Relaxed surfaces of SiFe6Co (R3m)

Miller indices refer to the conventional cell with roughly a = 4.0 Å, c = 19.6 Å. A slab's termination, or an adsorbate's site, needn't be the most stable one. Unless it was free, the lattice is the bulk crystal's, which may come from another functional.

A (01-18) slab (5 Co, 30 Fe and 5 Si atoms, net moment 86.1 μB), relaxed in r2SCAN with the first 8 atoms held:
40
Lattice="3.9884 0 0 0 11.324 0 0 0 22.2563" pbc="T T F"
Si 0 0.176 11.134
Co 1.994 1.594 11.137
Fe 0 2.975 11.089
Fe 1.994 4.433 11.148
Fe 0 5.831 11.124
Fe 1.994 7.242 11.117
Fe 1.994 10.068 11.11
Fe 0 8.694 11.168
Fe 1.994 4.414 7.033
Fe 0 0.152 7.107
Fe 1.994 1.586 7.067
Si 0 5.812 7.148
Fe 0 8.522 7.106
Fe 1.994 10.075 7.109
Fe 0 3.049 7.209
Co 1.994 7.159 7.195
Fe 1.994 0.181 9.134
Fe 0 1.561 9.085
Si 1.994 2.993 9.145
Co 0 4.403 9.14
Fe 1.994 5.756 9.11
Fe 1.994 8.632 9.107
Fe 0 10.043 9.078
Fe 0 7.234 9.152
Fe 1.994 0.158 13.124
Fe 0 4.441 13.132
Fe 1.994 5.881 13.135
Fe 0 7.263 13.099
Si 1.994 8.696 13.122
Fe 0 1.618 13.173
Fe 1.994 3.03 13.153
Co 0 10.092 13.162
Fe 0 0.18 15.138
Si 0 5.942 15.12
Co 1.994 7.272 15.051
Fe 0 8.62 15.069
Fe 1.994 1.631 15.157
Fe 0 3.121 15.165
Fe 1.994 4.504 15.171
Fe 1.994 10.128 15.197

A (01-18) slab with H added as an adsorbate (10 Co, 60 Fe, 1 H and 10 Si atoms, net moment 172.4 μB), relaxed in r2SCAN with the first 48 atoms held:
81
Lattice="7.9768 0 0 0 11.324 0 0 0 22.2563" pbc="T T F"
Fe 1.994 1.586 5.817
Fe 5.983 1.586 5.817
Fe 1.994 4.414 5.783
Fe 5.983 4.414 5.783
Fe 0 0.152 5.857
Fe 3.988 0.152 5.857
Si 0 5.812 5.898
Si 3.988 5.812 5.898
Co 1.994 7.159 5.945
Co 5.983 7.159 5.945
Fe 0 8.522 5.856
Fe 3.988 8.522 5.856
Fe 1.994 10.075 5.859
Fe 5.983 10.075 5.859
Fe 0 3.049 5.959
Fe 3.988 3.049 5.959
Fe 0 1.561 7.835
Fe 3.988 1.561 7.835
Fe 0 10.043 7.828
Fe 3.988 10.043 7.828
Fe 1.994 0.181 7.884
Fe 5.983 0.181 7.884
Si 1.994 2.993 7.895
Si 5.983 2.993 7.895
Co 0 4.403 7.89
Co 3.988 4.403 7.89
Fe 1.994 5.756 7.86
Fe 5.983 5.756 7.86
Fe 0 7.234 7.902
Fe 3.988 7.234 7.902
Fe 1.994 8.632 7.857
Fe 5.983 8.632 7.857
Fe 0 2.975 9.839
Fe 3.988 2.975 9.839
Si 0 0.176 9.884
Si 3.988 0.176 9.884
Co 1.994 1.594 9.887
Co 5.983 1.594 9.887
Fe 1.994 4.433 9.898
Fe 5.983 4.433 9.898
Fe 0 5.831 9.874
Fe 3.988 5.831 9.874
Fe 1.994 7.242 9.867
Fe 5.983 7.242 9.867
Fe 0 8.694 9.918
Fe 3.988 8.694 9.918
Fe 1.994 10.068 9.86
Fe 5.983 10.068 9.86
Fe 0.001 7.263 11.847
Fe 3.988 7.265 11.847
Fe 1.995 0.163 11.862
Fe 5.986 0.16 11.877
Fe 3.988 1.616 11.923
Fe 7.976 1.616 11.925
Fe 1.994 3.024 11.911
Fe 5.983 3.029 11.903
Fe 0.002 4.44 11.882
Fe 3.987 4.44 11.882
Fe 1.995 5.881 11.887
Fe 5.982 5.881 11.886
Si 1.994 8.71 11.882
Si 5.983 8.699 11.873
Co 0 10.097 11.91
Co 3.986 10.096 11.913
Co 1.995 7.281 13.797
Co 5.982 7.273 13.8
Fe 3.994 8.624 13.82
Fe 7.969 8.618 13.815
Fe 0.02 0.189 13.911
Fe 3.994 0.186 13.889
Fe 1.99 1.647 13.94
Fe 5.986 1.637 13.901
Fe 0 3.124 13.916
Fe 3.988 3.115 13.916
Fe 1.996 4.503 13.925
Fe 5.982 4.508 13.927
Si 0.001 5.944 13.871
Si 3.989 5.945 13.871
Fe 5.986 10.138 13.946
Fe 1.985 10.119 13.957
H 1.552 0.211 14.936

A (01-18) slab with H added as an adsorbate (10 Co, 60 Fe, 1 H and 10 Si atoms, net moment 172.4 μB), relaxed in r2SCAN with the first 48 atoms held:
81
Lattice="7.9768 0 0 0 11.324 0 0 0 22.2563" pbc="T T F"
Fe 1.994 1.631 5.849
Fe 5.983 1.631 5.849
Fe 0 3.121 5.841
Fe 3.988 3.121 5.841
Fe 1.994 4.504 5.835
Fe 5.983 4.504 5.835
Fe 1.994 10.128 5.809
Fe 5.983 10.128 5.809
Fe 0 0.18 5.868
Fe 3.988 0.18 5.868
Si 0 5.942 5.886
Si 3.988 5.942 5.886
Fe 0 8.62 5.937
Fe 3.988 8.62 5.937
Co 1.994 7.272 5.955
Co 5.983 7.272 5.955
Fe 0 1.618 7.833
Fe 3.988 1.618 7.833
Co 0 10.092 7.844
Co 3.988 10.092 7.844
Fe 1.994 0.158 7.882
Fe 5.983 0.158 7.882
Fe 1.994 3.03 7.853
Fe 5.983 3.03 7.853
Fe 0 4.441 7.874
Fe 3.988 4.441 7.874
Fe 1.994 5.881 7.871
Fe 5.983 5.881 7.871
Fe 0 7.263 7.907
Fe 3.988 7.263 7.907
Si 1.994 8.696 7.884
Si 5.983 8.696 7.884
Fe 0 8.694 9.839
Fe 3.988 8.694 9.839
Si 0 0.176 9.873
Si 3.988 0.176 9.873
Co 1.994 1.594 9.87
Co 5.983 1.594 9.87
Fe 0 2.975 9.918
Fe 3.988 2.975 9.918
Fe 1.994 4.433 9.859
Fe 5.983 4.433 9.859
Fe 0 5.831 9.883
Fe 3.988 5.831 9.883
Fe 1.994 7.242 9.889
Fe 5.983 7.242 9.889
Fe 1.994 10.068 9.897
Fe 5.983 10.068 9.897
Fe 1.997 0.179 11.871
Fe 5.985 0.18 11.876
Fe 0.002 1.552 11.925
Fe 3.988 1.56 11.919
Si 1.991 2.99 11.856
Si 5.987 2.986 11.86
Co 0 4.403 11.871
Co 3.99 4.401 11.867
Fe 1.994 5.755 11.9
Fe 5.985 5.756 11.9
Fe 0.002 7.241 11.869
Fe 3.989 7.231 11.854
Fe 1.998 8.634 11.897
Fe 5.983 8.636 11.902
Fe 0.001 10.046 11.922
Fe 3.988 10.043 11.926
Fe 0.001 3.036 13.796
Fe 3.993 3.042 13.794
Co 2.005 7.153 13.811
Co 5.987 7.161 13.814
Fe 0.015 0.137 13.927
Fe 3.988 0.142 13.897
Fe 1.999 1.588 13.937
Fe 5.99 1.579 13.944
Si 0.002 5.819 13.866
Si 3.996 5.808 13.858
Fe 0.015 8.518 13.928
Fe 3.988 8.52 13.898
Fe 1.996 10.058 13.904
Fe 5.967 10.066 13.895
Fe 1.994 4.41 13.978
Fe 5.989 4.41 13.978
H 0.472 9.993 14.887

A (01-18) slab (10 Co, 60 Fe and 10 Si atoms, net moment 172.3 μB), relaxed in r2SCAN with the first 48 atoms held:
80
Lattice="7.9768 0 0 0 11.324 0 0 0 22.2563" pbc="T T F"
Fe 1.994 1.586 5.817
Fe 5.983 1.586 5.817
Fe 1.994 4.414 5.783
Fe 5.983 4.414 5.783
Fe 0 0.152 5.857
Fe 3.988 0.152 5.857
Si 0 5.812 5.898
Si 3.988 5.812 5.898
Co 1.994 7.159 5.945
Co 5.983 7.159 5.945
Fe 0 8.522 5.856
Fe 3.988 8.522 5.856
Fe 1.994 10.075 5.859
Fe 5.983 10.075 5.859
Fe 0 3.049 5.959
Fe 3.988 3.049 5.959
Fe 0 1.561 7.835
Fe 3.988 1.561 7.835
Fe 0 10.043 7.828
Fe 3.988 10.043 7.828
Fe 1.994 0.181 7.884
Fe 5.983 0.181 7.884
Si 1.994 2.993 7.895
Si 5.983 2.993 7.895
Co 0 4.403 7.89
Co 3.988 4.403 7.89
Fe 1.994 5.756 7.86
Fe 5.983 5.756 7.86
Fe 0 7.234 7.902
Fe 3.988 7.234 7.902
Fe 1.994 8.632 7.857
Fe 5.983 8.632 7.857
Fe 0 2.975 9.839
Fe 3.988 2.975 9.839
Si 0 0.176 9.884
Si 3.988 0.176 9.884
Co 1.994 1.594 9.887
Co 5.983 1.594 9.887
Fe 1.994 4.433 9.898
Fe 5.983 4.433 9.898
Fe 0 5.831 9.874
Fe 3.988 5.831 9.874
Fe 1.994 7.242 9.867
Fe 5.983 7.242 9.867
Fe 0 8.694 9.918
Fe 3.988 8.694 9.918
Fe 1.994 10.068 9.86
Fe 5.983 10.068 9.86
Fe 0 7.265 11.85
Fe 3.988 7.265 11.85
Fe 1.994 0.159 11.875
Fe 5.983 0.159 11.875
Fe 0 1.617 11.923
Fe 3.989 1.617 11.923
Fe 1.994 3.03 11.904
Fe 5.983 3.03 11.904
Fe 0 4.441 11.882
Fe 3.988 4.441 11.883
Fe 1.994 5.881 11.887
Fe 5.983 5.882 11.887
Si 1.994 8.696 11.871
Si 5.983 8.696 11.871
Co 0 10.092 11.912
Co 3.988 10.092 11.912
Co 1.994 7.275 13.801
Co 5.982 7.275 13.8
Fe 0 8.623 13.82
Fe 3.988 8.623 13.82
Fe 0.001 0.182 13.889
Fe 3.988 0.182 13.888
Fe 1.994 1.634 13.91
Fe 5.983 1.633 13.909
Fe 0 3.12 13.917
Fe 3.989 3.119 13.917
Fe 1.994 4.503 13.924
Fe 5.982 4.503 13.924
Si 0 5.942 13.871
Si 3.988 5.943 13.871
Fe 1.994 10.129 13.95
Fe 5.983 10.13 13.95

A (01-18) slab with N added as an adsorbate (10 Co, 60 Fe, 1 N and 10 Si atoms, net moment 171.8 μB), relaxed in r2SCAN with the first 48 atoms held:
81
Lattice="7.9768 0 0 0 11.324 0 0 0 22.2563" pbc="T T F"
Fe 1.994 1.631 5.849
Fe 5.983 1.631 5.849
Fe 0 3.121 5.841
Fe 3.988 3.121 5.841
Fe 1.994 4.504 5.835
Fe 5.983 4.504 5.835
Fe 1.994 10.128 5.809
Fe 5.983 10.128 5.809
Fe 0 0.18 5.868
Fe 3.988 0.18 5.868
Si 0 5.942 5.886
Si 3.988 5.942 5.886
Fe 0 8.62 5.937
Fe 3.988 8.62 5.937
Co 1.994 7.272 5.955
Co 5.983 7.272 5.955
Fe 0 1.618 7.833
Fe 3.988 1.618 7.833
Co 0 10.092 7.844
Co 3.988 10.092 7.844
Fe 1.994 0.158 7.882
Fe 5.983 0.158 7.882
Fe 1.994 3.03 7.853
Fe 5.983 3.03 7.853
Fe 0 4.441 7.874
Fe 3.988 4.441 7.874
Fe 1.994 5.881 7.871
Fe 5.983 5.881 7.871
Fe 0 7.263 7.907
Fe 3.988 7.263 7.907
Si 1.994 8.696 7.884
Si 5.983 8.696 7.884
Fe 0 8.694 9.839
Fe 3.988 8.694 9.839
Si 0 0.176 9.873
Si 3.988 0.176 9.873
Co 1.994 1.594 9.87
Co 5.983 1.594 9.87
Fe 0 2.975 9.918
Fe 3.988 2.975 9.918
Fe 1.994 4.433 9.859
Fe 5.983 4.433 9.859
Fe 0 5.831 9.883
Fe 3.988 5.831 9.883
Fe 1.994 7.242 9.889
Fe 5.983 7.242 9.889
Fe 1.994 10.068 9.897
Fe 5.983 10.068 9.897
Si 1.994 2.994 11.85
Si 5.982 2.994 11.85
Co 3.988 4.398 11.846
Fe 1.992 0.187 11.883
Fe 5.985 0.187 11.883
Fe 0 1.585 11.903
Fe 3.988 1.551 11.922
Co 0 4.405 11.86
Fe 2 5.747 11.895
Fe 5.977 5.747 11.895
Fe 0 7.213 11.863
Fe 3.988 7.231 11.86
Fe 1.993 8.626 11.913
Fe 5.984 8.626 11.913
Fe 3.988 10.04 11.933
Fe 0 10.051 12.001
Fe 0 3.072 13.796
Fe 3.988 3.063 13.771
Si 3.988 5.763 13.845
Co 2.034 7.107 13.822
Co 5.942 7.107 13.822
Fe 3.988 0.083 13.927
Fe 0 0.472 13.949
Fe 2.061 1.639 13.937
Fe 5.915 1.639 13.937
Si 0 5.763 13.88
Fe 3.988 8.547 13.911
Fe 1.922 10.073 13.907
Fe 6.055 10.073 13.907
Fe 2.004 4.393 13.976
Fe 5.973 4.393 13.976
Fe 0 8.248 13.985
N 0 10.031 14.327

A (01-18) slab with N added as an adsorbate (10 Co, 60 Fe, 1 N and 10 Si atoms, net moment 172 μB), relaxed in r2SCAN with the first 48 atoms held:
81
Lattice="7.9768 0 0 0 11.324 0 0 0 22.2563" pbc="T T F"
Fe 1.994 1.586 5.817
Fe 5.983 1.586 5.817
Fe 1.994 4.414 5.783
Fe 5.983 4.414 5.783
Fe 0 0.152 5.857
Fe 3.988 0.152 5.857
Si 0 5.812 5.898
Si 3.988 5.812 5.898
Co 1.994 7.159 5.945
Co 5.983 7.159 5.945
Fe 0 8.522 5.856
Fe 3.988 8.522 5.856
Fe 1.994 10.075 5.859
Fe 5.983 10.075 5.859
Fe 0 3.049 5.959
Fe 3.988 3.049 5.959
Fe 0 1.561 7.835
Fe 3.988 1.561 7.835
Fe 0 10.043 7.828
Fe 3.988 10.043 7.828
Fe 1.994 0.181 7.884
Fe 5.983 0.181 7.884
Si 1.994 2.993 7.895
Si 5.983 2.993 7.895
Co 0 4.403 7.89
Co 3.988 4.403 7.89
Fe 1.994 5.756 7.86
Fe 5.983 5.756 7.86
Fe 0 7.234 7.902
Fe 3.988 7.234 7.902
Fe 1.994 8.632 7.857
Fe 5.983 8.632 7.857
Fe 0 2.975 9.839
Fe 3.988 2.975 9.839
Si 0 0.176 9.884
Si 3.988 0.176 9.884
Co 1.994 1.594 9.887
Co 5.983 1.594 9.887
Fe 1.994 4.433 9.898
Fe 5.983 4.433 9.898
Fe 0 5.831 9.874
Fe 3.988 5.831 9.874
Fe 1.994 7.242 9.867
Fe 5.983 7.242 9.867
Fe 0 8.694 9.918
Fe 3.988 8.694 9.918
Fe 1.994 10.068 9.86
Fe 5.983 10.068 9.86
Fe 0 7.259 11.846
Fe 3.988 7.264 11.832
Fe 1.997 0.152 11.881
Fe 5.98 0.152 11.881
Fe 3.988 1.616 11.926
Fe 1.999 3.04 11.92
Fe 5.978 3.04 11.92
Fe 3.988 4.44 11.908
Fe 0 4.463 11.867
Fe 2 5.887 11.876
Fe 5.977 5.887 11.876
Si 1.998 8.692 11.855
Si 5.978 8.692 11.855
Co 0 10.07 11.895
Co 3.988 10.098 11.916
Fe 0 1.619 12.002
Co 1.992 7.279 13.785
Co 5.984 7.279 13.785
Fe 0 8.595 13.834
Fe 3.988 8.601 13.807
Fe 3.988 0.224 13.908
Fe 1.938 1.626 13.92
Fe 6.039 1.626 13.92
Fe 2.074 4.575 13.938
Fe 5.903 4.575 13.938
Si 0 5.944 13.894
Si 3.988 6.01 13.883
Fe 0 11.222 13.925
Fe 3.988 3.035 13.956
Fe 0 3.433 13.96
Fe 2.047 10.058 13.951
Fe 5.93 10.058 13.951
N 0 1.666 14.3

A (01-18) slab with N added as an adsorbate (10 Co, 60 Fe, 1 N and 10 Si atoms, net moment 172 μB), relaxed in r2SCAN with the first 48 atoms held:
81
Lattice="7.9768 0 0 0 11.324 0 0 0 22.2563" pbc="T T F"
Fe 1.994 1.586 5.817
Fe 5.983 1.586 5.817
Fe 1.994 4.414 5.783
Fe 5.983 4.414 5.783
Fe 0 0.152 5.857
Fe 3.988 0.152 5.857
Si 0 5.812 5.898
Si 3.988 5.812 5.898
Co 1.994 7.159 5.945
Co 5.983 7.159 5.945
Fe 0 8.522 5.856
Fe 3.988 8.522 5.856
Fe 1.994 10.075 5.859
Fe 5.983 10.075 5.859
Fe 0 3.049 5.959
Fe 3.988 3.049 5.959
Fe 0 1.561 7.835
Fe 3.988 1.561 7.835
Fe 0 10.043 7.828
Fe 3.988 10.043 7.828
Fe 1.994 0.181 7.884
Fe 5.983 0.181 7.884
Si 1.994 2.993 7.895
Si 5.983 2.993 7.895
Co 0 4.403 7.89
Co 3.988 4.403 7.89
Fe 1.994 5.756 7.86
Fe 5.983 5.756 7.86
Fe 0 7.234 7.902
Fe 3.988 7.234 7.902
Fe 1.994 8.632 7.857
Fe 5.983 8.632 7.857
Fe 0 2.975 9.839
Fe 3.988 2.975 9.839
Si 0 0.176 9.884
Si 3.988 0.176 9.884
Co 1.994 1.594 9.887
Co 5.983 1.594 9.887
Fe 1.994 4.433 9.898
Fe 5.983 4.433 9.898
Fe 0 5.831 9.874
Fe 3.988 5.831 9.874
Fe 1.994 7.242 9.867
Fe 5.983 7.242 9.867
Fe 0 8.694 9.918
Fe 3.988 8.694 9.918
Fe 1.994 10.068 9.86
Fe 5.983 10.068 9.86
Fe 0 7.252 11.833
Fe 1.989 0.156 11.896
Fe 5.988 0.156 11.896
Fe 0 1.643 11.895
Fe 3.988 1.613 11.939
Fe 2 3.035 11.9
Fe 5.977 3.035 11.9
Fe 0 4.439 11.874
Fe 3.988 4.441 11.874
Fe 1.998 5.881 11.884
Fe 5.979 5.881 11.884
Fe 3.988 7.274 11.854
Si 1.982 8.705 11.88
Si 5.995 8.705 11.88
Co 0 10.097 11.889
Co 3.988 10.095 11.945
Si 0 5.931 13.85
Co 2.009 7.264 13.791
Co 5.968 7.264 13.791
Fe 3.988 8.647 13.835
Fe 3.988 0.13 13.928
Fe 0 0.351 13.892
Fe 2.027 1.658 13.906
Fe 5.949 1.658 13.906
Fe 0 3.126 13.907
Fe 3.988 3.149 13.915
Fe 1.988 4.508 13.93
Fe 5.988 4.508 13.93
Si 3.988 5.918 13.864
Fe 0 8.515 13.85
Fe 1.883 10.128 14.034
Fe 6.094 10.128 14.034
N 0 10.099 14.784
